Relaxed structures from a DFT study of Pb on Ir's site at the top of the slip by 1/6[11-2] on (111) in Ir (Fm-3m)

They can include metastable forms and reference structures, such as a clean host or a free molecule. Learned potentials proposed many of the starting structures, and made any amorphous part.

A guest at one site (Ir119Pb), relaxed in r2SCAN with the slip held:
120
Lattice="8.1569 -4.7094 0 0 9.4187 0 -0.571 1.2401 22.2693" pbc="T T T"
Ir 5.44 -1.571 1.07
Ir 1.36 0.785 1.07
Ir 4.078 0.785 1.071
Ir 6.798 0.784 1.07
Ir -0.001 3.14 1.072
Ir 2.718 3.14 1.072
Ir 5.439 3.14 1.071
Ir 1.36 5.496 1.07
Ir 4.078 5.495 1.069
Ir 6.797 5.494 1.069
Ir -0.001 7.849 1.068
Ir 2.719 7.849 1.073
Ir 4.077 -0.785 3.282
Ir 6.795 -0.783 3.292
Ir 0 1.571 3.282
Ir 2.719 1.569 3.29
Ir 5.437 1.571 3.281
Ir 1.36 3.924 3.282
Ir 4.079 3.924 3.281
Ir 6.8 3.925 3.29
Ir 0 6.279 3.285
Ir 2.719 6.277 3.293
Ir 5.438 6.279 3.284
Ir 1.361 8.633 3.282
Ir 6.799 -2.359 5.506
Ir 2.72 -0.001 5.504
Ir 5.449 -0.004 5.489
Ir 6.796 2.348 5.501
Ir 1.358 2.357 5.505
Ir 4.081 2.356 5.502
Ir 0.005 4.707 5.505
Ir 2.721 4.72 5.489
Ir 5.433 4.712 5.502
Ir 1.357 7.068 5.507
Ir 4.079 7.071 5.504
Ir -0.014 9.41 5.482
Ir 5.441 -1.569 7.718
Ir 1.329 0.768 7.667
Ir 4.104 0.771 7.683
Ir 6.802 0.782 7.715
Ir 0.008 3.136 7.731
Ir 5.43 3.135 7.728
Ir 2.72 3.171 7.683
Ir 1.363 5.497 7.718
Ir 4.079 5.499 7.715
Ir 6.793 5.49 7.714
Ir -0.005 7.846 7.715
Ir 2.72 7.858 7.732
Ir 4.101 -0.85 9.943
Ir 6.787 -0.781 9.935
Ir -0.062 1.576 9.928
Ir 5.505 1.577 9.938
Ir 6.803 3.926 9.926
Ir 1.313 3.976 9.94
Ir 4.118 3.979 9.938
Ir 0.005 6.277 9.931
Ir 2.719 6.267 9.934
Ir 5.438 6.286 9.93
Ir 1.335 8.578 9.93
Pb 2.724 1.573 10.012
Ir 4.867 -1.907 12.275
Ir 7.589 -1.896 12.267
Ir 0.78 0.451 12.264
Ir 6.226 0.46 12.271
Ir 4.858 2.804 12.275
Ir 7.584 2.81 12.262
Ir 2.127 2.866 12.35
Ir 0.782 5.167 12.276
Ir 3.511 5.164 12.27
Ir 6.226 5.163 12.262
Ir 2.151 7.522 12.266
Ir 3.545 0.407 12.352
Ir 7.586 -3.468 14.472
Ir 3.506 -1.128 14.504
Ir 6.224 -1.119 14.478
Ir 2.146 1.239 14.477
Ir 4.877 1.246 14.493
Ir 7.583 1.242 14.477
Ir 0.777 3.601 14.504
Ir 3.516 3.599 14.493
Ir 6.229 3.597 14.479
Ir 4.869 5.946 14.477
Ir 2.143 5.95 14.477
Ir 0.79 8.305 14.472
Ir 6.227 -2.686 16.692
Ir 2.145 -0.33 16.694
Ir 4.869 -0.331 16.697
Ir 7.585 -0.329 16.69
Ir 0.787 2.024 16.695
Ir 3.507 2.025 16.692
Ir 6.227 2.028 16.698
Ir 2.149 4.381 16.697
Ir 4.87 4.381 16.698
Ir 7.584 4.379 16.689
Ir 0.788 6.735 16.691
Ir 3.506 6.734 16.69
Ir 4.867 -1.901 18.909
Ir 7.583 -1.898 18.91
Ir 0.788 0.455 18.907
Ir 3.508 0.454 18.91
Ir 6.226 0.457 18.913
Ir 2.148 2.81 18.91
Ir 4.868 2.81 18.909
Ir 7.588 2.81 18.911
Ir 0.787 5.165 18.91
Ir 3.509 5.164 18.912
Ir 6.227 5.166 18.913
Ir 2.147 7.519 18.912
Ir 7.586 -3.469 21.125
Ir 3.508 -1.114 21.126
Ir 6.227 -1.115 21.124
Ir 2.147 1.241 21.123
Ir 4.865 1.242 21.127
Ir 7.587 1.241 21.126
Ir 0.79 3.595 21.123
Ir 3.506 3.592 21.124
Ir 6.226 3.595 21.126
Ir 2.148 5.949 21.124
Ir 4.867 5.95 21.126
Ir 0.79 8.303 21.126

A guest at one site (Ir119Pb), relaxed in r2SCAN with the slip held:
120
Lattice="8.1569 -4.7094 0 0 9.4187 0 -0.571 1.2401 22.2693" pbc="T T T"
Ir 5.435 -1.569 1.072
Ir 1.359 0.785 1.068
Ir 4.078 0.786 1.062
Ir 6.798 0.785 1.068
Ir 0 3.14 1.062
Ir 2.719 3.139 1.062
Ir 5.441 3.141 1.075
Ir 1.359 5.492 1.073
Ir 4.079 5.495 1.067
Ir 6.797 5.494 1.062
Ir 0.001 7.849 1.061
Ir 2.718 7.848 1.061
Ir 4.088 -0.79 3.268
Ir 6.802 -0.785 3.286
Ir -0.003 1.572 3.279
Ir 2.72 1.57 3.28
Ir 5.435 1.566 3.287
Ir 1.36 3.935 3.267
Ir 4.074 3.924 3.288
Ir 6.788 3.919 3.267
Ir -0.001 6.282 3.286
Ir 2.722 6.282 3.285
Ir 5.439 6.276 3.285
Ir 1.36 8.631 3.279
Ir 6.805 -2.357 5.515
Ir 2.748 -0.017 5.458
Ir 5.442 -0.006 5.503
Ir 1.36 2.391 5.457
Ir 4.072 2.35 5.516
Ir 6.794 2.351 5.503
Ir 0 4.713 5.507
Ir 2.718 4.716 5.503
Ir 5.433 4.708 5.502
Ir 1.361 7.072 5.515
Ir 4.082 7.063 5.507
Ir -0.032 9.399 5.453
Ir 5.439 -1.568 7.733
Ir 4.136 0.784 7.734
Ir 6.797 0.784 7.727
Ir 5.439 3.14 7.727
Ir -0.024 3.189 7.734
Ir 2.748 3.19 7.733
Ir 1.362 5.495 7.733
Ir 4.076 5.495 7.728
Ir 6.736 5.492 7.723
Ir -0.033 7.796 7.723
Ir 2.75 7.804 7.737
Pb 1.358 0.785 7.769
Ir 4.064 -0.773 9.944
Ir 5.453 1.571 9.941
Ir 1.364 3.907 9.942
Ir 4.088 3.938 9.941
Ir 6.803 3.928 9.925
Ir -0.008 6.268 9.938
Ir 5.426 6.279 9.937
Ir 6.795 -0.783 9.95
Ir -0.05 1.583 10.025
Ir 2.783 1.609 10.025
Ir 2.719 6.276 9.952
Ir 1.347 8.581 10.024
Ir 4.868 -1.897 12.268
Ir 7.582 -1.887 12.297
Ir 3.507 0.442 12.287
Ir 0.797 0.461 12.281
Ir 6.221 0.461 12.269
Ir 2.137 2.815 12.287
Ir 4.86 2.806 12.266
Ir 7.589 2.809 12.258
Ir 0.791 5.164 12.269
Ir 3.51 5.156 12.27
Ir 6.227 5.168 12.257
Ir 2.157 7.51 12.298
Ir 7.585 -3.471 14.478
Ir 3.509 -1.119 14.486
Ir 6.226 -1.112 14.476
Ir 2.149 1.24 14.481
Ir 4.867 1.24 14.475
Ir 7.586 1.242 14.469
Ir 0.785 3.599 14.485
Ir 3.508 3.595 14.475
Ir 6.226 3.596 14.469
Ir 2.15 5.949 14.475
Ir 4.869 5.948 14.469
Ir 0.786 8.303 14.477
Ir 6.225 -2.684 16.687
Ir 2.149 -0.331 16.689
Ir 4.866 -0.328 16.692
Ir 7.584 -0.327 16.689
Ir 0.788 2.025 16.689
Ir 3.51 2.026 16.687
Ir 6.227 2.025 16.684
Ir 2.148 4.378 16.69
Ir 4.867 4.38 16.687
Ir 7.584 4.378 16.685
Ir 0.788 6.734 16.69
Ir 3.508 6.732 16.688
Ir 4.867 -1.9 18.905
Ir 7.587 -1.9 18.903
Ir 0.787 0.456 18.902
Ir 3.507 0.456 18.907
Ir 6.227 0.457 18.907
Ir 2.147 2.808 18.903
Ir 4.867 2.81 18.906
Ir 7.586 2.81 18.906
Ir 0.789 5.165 18.904
Ir 3.508 5.164 18.907
Ir 6.226 5.164 18.904
Ir 2.148 7.519 18.906
Ir 7.586 -3.469 21.119
Ir 3.509 -1.115 21.119
Ir 6.226 -1.114 21.121
Ir 2.147 1.241 21.118
Ir 4.868 1.239 21.12
Ir 7.587 1.242 21.12
Ir 0.788 3.595 21.119
Ir 3.508 3.595 21.122
Ir 6.225 3.595 21.119
Ir 4.866 5.948 21.121
Ir 2.148 5.95 21.119
Ir 0.788 8.303 21.121

A guest at one site (Ir119Pb), relaxed in r2SCAN with the slip held:
120
Lattice="8.1569 -4.7094 0 0 9.4187 0 -0.571 1.2401 22.2693" pbc="T T T"
Ir 4.089 0.778 1.047
Ir 1.36 5.507 1.046
Ir 6.787 5.488 1.048
Ir 5.44 -1.573 1.067
Ir 1.36 0.782 1.058
Ir 6.802 0.785 1.068
Ir -0.003 3.142 1.058
Ir 2.722 3.141 1.06
Ir 5.436 3.136 1.066
Ir 4.074 5.494 1.067
Ir -0.002 7.852 1.067
Ir 2.721 7.853 1.067
Ir -0.034 1.55 3.229
Ir 2.752 1.55 3.229
Ir 1.36 3.966 3.229
Ir 4.083 -0.787 3.286
Ir 6.803 -0.789 3.293
Ir 5.442 1.568 3.287
Ir 4.074 3.921 3.294
Ir 6.793 3.922 3.286
Ir 0 6.285 3.286
Ir 2.72 6.283 3.287
Ir 5.433 6.277 3.286
Ir 1.359 8.639 3.293
Ir 6.739 -2.353 5.518
Ir 2.75 -0.051 5.517
Ir 5.438 -0.001 5.517
Pb 1.357 2.353 5.512
Ir 4.137 2.355 5.519
Ir 6.798 2.355 5.519
Ir 5.437 4.709 5.517
Ir -0.03 4.761 5.515
Ir 2.748 4.759 5.517
Ir 1.359 7.065 5.517
Ir 4.079 7.064 5.518
Ir -0.029 9.368 5.518
Ir 5.433 -1.565 7.744
Ir 4.073 0.787 7.736
Ir 6.793 0.787 7.743
Ir 5.442 3.143 7.743
Ir 1.358 5.489 7.735
Ir 4.083 5.497 7.743
Ir 6.803 5.498 7.736
Ir 0.001 7.843 7.744
Ir 2.719 7.844 7.744
Ir 1.359 0.748 7.801
Ir -0.03 3.156 7.801
Ir 2.751 3.159 7.8
Ir 4.072 -0.786 9.946
Ir 5.438 1.574 9.947
Ir 6.802 3.925 9.945
Ir -0.005 6.274 9.947
Ir 2.723 6.276 9.946
Ir 5.441 6.283 9.946
Ir 6.791 -0.773 9.969
Ir -0.009 1.565 9.96
Ir 2.723 1.566 9.958
Ir 1.358 3.929 9.958
Ir 4.084 3.929 9.966
Ir 1.367 8.623 9.969
Ir 4.868 -1.901 12.267
Ir 7.585 -1.897 12.277
Ir 0.79 0.454 12.276
Ir 3.509 0.456 12.273
Ir 6.225 0.453 12.266
Ir 2.146 2.809 12.271
Ir 4.869 2.812 12.272
Ir 7.585 2.81 12.267
Ir 0.791 5.165 12.274
Ir 3.508 5.165 12.273
Ir 6.227 5.166 12.264
Ir 2.144 7.519 12.266
Ir 7.584 -3.47 14.47
Ir 3.507 -1.115 14.468
Ir 6.224 -1.114 14.472
Ir 2.15 1.24 14.472
Ir 4.867 1.241 14.472
Ir 7.584 1.239 14.468
Ir 0.791 3.596 14.473
Ir 3.509 3.595 14.47
Ir 6.227 3.595 14.469
Ir 2.148 5.949 14.47
Ir 4.866 5.95 14.471
Ir 0.789 8.304 14.473
Ir 6.227 -2.684 16.683
Ir 2.148 -0.33 16.684
Ir 4.868 -0.33 16.684
Ir 7.588 -0.33 16.681
Ir 0.787 2.025 16.681
Ir 3.507 2.026 16.685
Ir 6.227 2.025 16.683
Ir 2.147 4.379 16.683
Ir 4.866 4.379 16.683
Ir 7.586 4.38 16.684
Ir 0.788 6.735 16.683
Ir 3.508 6.735 16.683
Ir 4.865 -1.901 18.9
Ir 7.586 -1.899 18.9
Ir 0.789 0.455 18.901
Ir 3.509 0.455 18.9
Ir 6.226 0.455 18.901
Ir 2.148 2.81 18.898
Ir 4.869 2.809 18.9
Ir 7.586 2.812 18.9
Ir 0.789 5.165 18.9
Ir 3.508 5.165 18.902
Ir 6.224 5.164 18.898
Ir 2.148 7.521 18.898
Ir 7.586 -3.47 21.111
Ir 3.507 -1.115 21.117
Ir 6.226 -1.114 21.112
Ir 2.147 1.24 21.111
Ir 4.866 1.241 21.122
Ir 7.586 1.24 21.111
Ir 0.788 3.595 21.117
Ir 3.508 3.596 21.111
Ir 6.226 3.594 21.117
Ir 2.148 5.949 21.111
Ir 4.869 5.951 21.122
Ir 0.789 8.303 21.123

A guest at one site (Ir119Pb), relaxed in r2SCAN with the slip held:
120
Lattice="8.1569 -4.7094 0 0 9.4187 0 -0.571 1.2401 22.2693" pbc="T T T"
Ir 1.326 0.765 1.011
Ir 4.11 0.766 1.01
Ir 2.719 3.179 1.01
Ir 5.443 -1.572 1.065
Ir 6.801 0.781 1.065
Ir 0.006 3.136 1.073
Ir 5.432 3.136 1.074
Ir 1.36 5.5 1.065
Ir 4.078 5.499 1.065
Ir 6.793 5.492 1.066
Ir -0.004 7.847 1.065
Ir 2.719 7.855 1.074
Ir 4.108 -0.836 3.297
Ir 6.797 -0.785 3.295
Ir -0.06 1.57 3.295
Pb 2.72 1.571 3.296
Ir 5.498 1.57 3.296
Ir 6.798 3.925 3.295
Ir 1.328 3.975 3.295
Ir 4.109 3.976 3.294
Ir 0 6.28 3.296
Ir 2.719 6.279 3.295
Ir 5.438 6.278 3.295
Ir 1.33 8.583 3.295
Ir 6.795 -2.352 5.528
Ir 5.431 0.004 5.521
Ir 6.801 2.357 5.528
Ir -0.006 4.712 5.526
Ir 2.719 4.702 5.519
Ir 5.442 4.712 5.528
Ir 1.359 7.061 5.527
Ir 4.079 7.058 5.526
Ir 0.005 9.422 5.52
Ir 2.72 -0.041 5.583
Ir 1.328 2.375 5.583
Ir 4.111 2.373 5.585
Ir 5.434 -1.571 7.742
Ir 6.794 0.789 7.743
Ir 1.358 5.491 7.742
Ir 4.08 5.49 7.742
Ir 6.799 5.498 7.743
Ir 0.004 7.848 7.743
Ir 1.36 0.785 7.75
Ir 4.081 0.782 7.752
Ir -0.014 3.146 7.762
Ir 2.718 3.142 7.752
Ir 5.453 3.148 7.763
Ir 2.718 7.835 7.763
Ir 6.797 -0.786 9.941
Ir 2.72 1.572 9.946
Ir 6.798 3.926 9.941
Ir 0.002 6.278 9.947
Ir 2.717 6.279 9.941
Ir 5.438 6.281 9.947
Ir 4.078 -0.787 9.953
Ir 0 1.567 9.952
Ir 5.439 1.571 9.952
Ir 1.359 3.925 9.952
Ir 4.08 3.925 9.954
Ir 1.357 8.635 9.953
Ir 4.867 -1.9 12.266
Ir 7.585 -1.898 12.267
Ir 0.787 0.455 12.266
Ir 3.507 0.454 12.266
Ir 6.228 0.456 12.266
Ir 2.147 2.808 12.266
Ir 4.868 2.81 12.265
Ir 7.585 2.81 12.263
Ir 0.788 5.167 12.267
Ir 3.509 5.165 12.265
Ir 6.226 5.164 12.265
Ir 2.149 7.519 12.269
Ir 7.585 -3.469 14.466
Ir 3.507 -1.115 14.468
Ir 6.228 -1.115 14.467
Ir 2.148 1.241 14.464
Ir 4.866 1.24 14.467
Ir 7.586 1.24 14.468
Ir 0.791 3.595 14.464
Ir 3.505 3.594 14.464
Ir 6.226 3.595 14.466
Ir 2.148 5.949 14.466
Ir 4.868 5.95 14.468
Ir 0.789 8.304 14.467
Ir 6.225 -2.685 16.678
Ir 2.148 -0.33 16.679
Ir 4.869 -0.329 16.678
Ir 7.585 -0.33 16.679
Ir 0.789 2.025 16.678
Ir 3.507 2.025 16.677
Ir 6.227 2.024 16.678
Ir 2.148 4.38 16.678
Ir 4.867 4.379 16.679
Ir 7.584 4.38 16.676
Ir 0.789 6.736 16.678
Ir 3.507 6.735 16.677
Ir 4.866 -1.9 18.896
Ir 7.586 -1.899 18.891
Ir 0.789 0.454 18.891
Ir 3.506 0.455 18.89
Ir 6.225 0.456 18.902
Ir 2.148 2.811 18.897
Ir 4.867 2.811 18.891
Ir 7.586 2.81 18.897
Ir 0.789 5.164 18.891
Ir 3.508 5.164 18.891
Ir 6.228 5.165 18.902
Ir 2.148 7.518 18.902
Ir 7.575 -3.476 21.096
Ir 3.509 -1.11 21.116
Ir 6.228 -1.119 21.116
Ir 2.149 1.238 21.108
Ir 4.878 1.234 21.095
Ir 7.59 1.24 21.117
Ir 0.786 3.597 21.108
Ir 3.51 3.596 21.109
Ir 6.224 3.591 21.115
Ir 4.863 5.949 21.117
Ir 2.149 5.962 21.095
Ir 0.786 8.308 21.117

A guest at one site (Ir119Pb), relaxed in r2SCAN with the slip held:
120
Lattice="8.1569 -4.7094 0 0 9.4187 0 -0.571 1.2401 22.2693" pbc="T T T"
Ir 5.438 -1.57 1.075
Ir 8.127 -1.519 1.075
Pb 1.36 0.785 1.076
Ir 4.138 0.785 1.075
Ir 6.798 0.784 1.075
Ir 5.438 3.14 1.076
Ir 8.127 3.089 1.076
Ir 2.748 3.19 1.075
Ir 1.36 5.494 1.075
Ir 4.077 5.494 1.075
Ir 6.738 5.495 1.076
Ir 2.749 7.798 1.077
Ir 4.072 -0.782 3.298
Ir 6.792 -0.782 3.305
Ir 5.442 1.572 3.306
Ir 1.359 3.918 3.297
Ir 4.083 3.927 3.306
Ir 6.803 3.928 3.297
Ir 0 6.275 3.305
Ir 2.72 6.273 3.306
Ir 5.434 6.283 3.305
Ir -0.033 1.588 3.361
Ir 2.754 1.59 3.361
Ir 1.359 8.594 3.361
Ir 6.786 -2.349 5.546
Ir 2.722 -0.002 5.534
Ir 5.436 0.003 5.526
Ir 1.36 2.357 5.534
Ir 4.089 2.361 5.546
Ir 6.802 2.354 5.526
Ir -0.002 4.706 5.525
Ir 2.721 4.706 5.525
Ir 5.441 4.713 5.526
Ir 1.359 7.052 5.546
Ir 4.074 7.064 5.526
Ir -0.003 9.418 5.534
Ir 5.439 -1.57 7.737
Ir 1.36 0.785 7.741
Ir 4.079 0.784 7.748
Ir 6.798 0.785 7.743
Ir 0.001 3.14 7.747
Ir 2.719 3.14 7.748
Ir 5.436 3.138 7.737
Ir 1.36 5.496 7.737
Ir 4.078 5.494 7.742
Ir 6.798 5.494 7.748
Ir -0.001 7.849 7.748
Ir 2.719 7.849 7.748
Ir 4.076 -0.787 9.944
Ir 6.795 -0.785 9.944
Ir 0.002 1.57 9.944
Ir 2.72 1.571 9.943
Ir 5.439 1.572 9.944
Ir 1.357 3.924 9.943
Ir 4.08 3.925 9.946
Ir 6.799 3.926 9.943
Ir 0.002 6.277 9.946
Ir 2.719 6.277 9.943
Ir 5.437 6.28 9.944
Ir 1.359 8.635 9.943
Ir 4.868 -1.9 12.261
Ir 7.587 -1.901 12.259
Ir 0.786 0.455 12.258
Ir 3.507 0.458 12.263
Ir 6.227 0.456 12.261
Ir 2.15 2.809 12.261
Ir 4.866 2.81 12.263
Ir 7.586 2.809 12.262
Ir 0.788 5.164 12.261
Ir 3.506 5.164 12.261
Ir 6.226 5.165 12.261
Ir 2.149 7.52 12.261
Ir 7.586 -3.469 14.46
Ir 3.509 -1.115 14.461
Ir 6.225 -1.114 14.462
Ir 2.148 1.241 14.461
Ir 4.869 1.239 14.461
Ir 7.587 1.241 14.462
Ir 0.789 3.594 14.46
Ir 3.509 3.596 14.464
Ir 6.225 3.595 14.46
Ir 4.865 5.949 14.461
Ir 2.147 5.951 14.46
Ir 0.788 8.303 14.462
Ir 6.226 -2.684 16.669
Ir 2.147 -0.33 16.669
Ir 4.866 -0.329 16.68
Ir 7.586 -0.33 16.669
Ir 0.788 2.025 16.676
Ir 3.508 2.026 16.669
Ir 6.226 2.025 16.675
Ir 2.148 4.38 16.67
Ir 4.868 4.381 16.68
Ir 7.586 4.379 16.669
Ir 0.789 6.733 16.681
Ir 3.507 6.734 16.674
Ir 4.869 -1.904 18.896
Ir 7.583 -1.898 18.888
Ir 3.519 0.449 18.876
Ir 0.788 0.453 18.888
Ir 6.231 0.455 18.897
Ir 2.15 2.81 18.889
Ir 4.864 2.806 18.896
Ir 7.584 2.814 18.897
Ir 0.788 5.177 18.876
Ir 3.503 5.164 18.897
Ir 6.216 5.158 18.875
Ir 2.151 7.524 18.897
Ir 7.553 -3.489 21.06
Ir 3.513 -1.117 21.114
Ir 6.233 -1.118 21.123
Ir 2.18 1.222 21.059
Ir 4.871 1.237 21.114
Ir 7.586 1.246 21.114
Ir 0.789 3.634 21.059
Ir 3.502 3.591 21.123
Ir 6.222 3.592 21.114
Ir 4.862 5.947 21.114
Ir 2.148 5.954 21.115
Ir 0.789 8.311 21.123
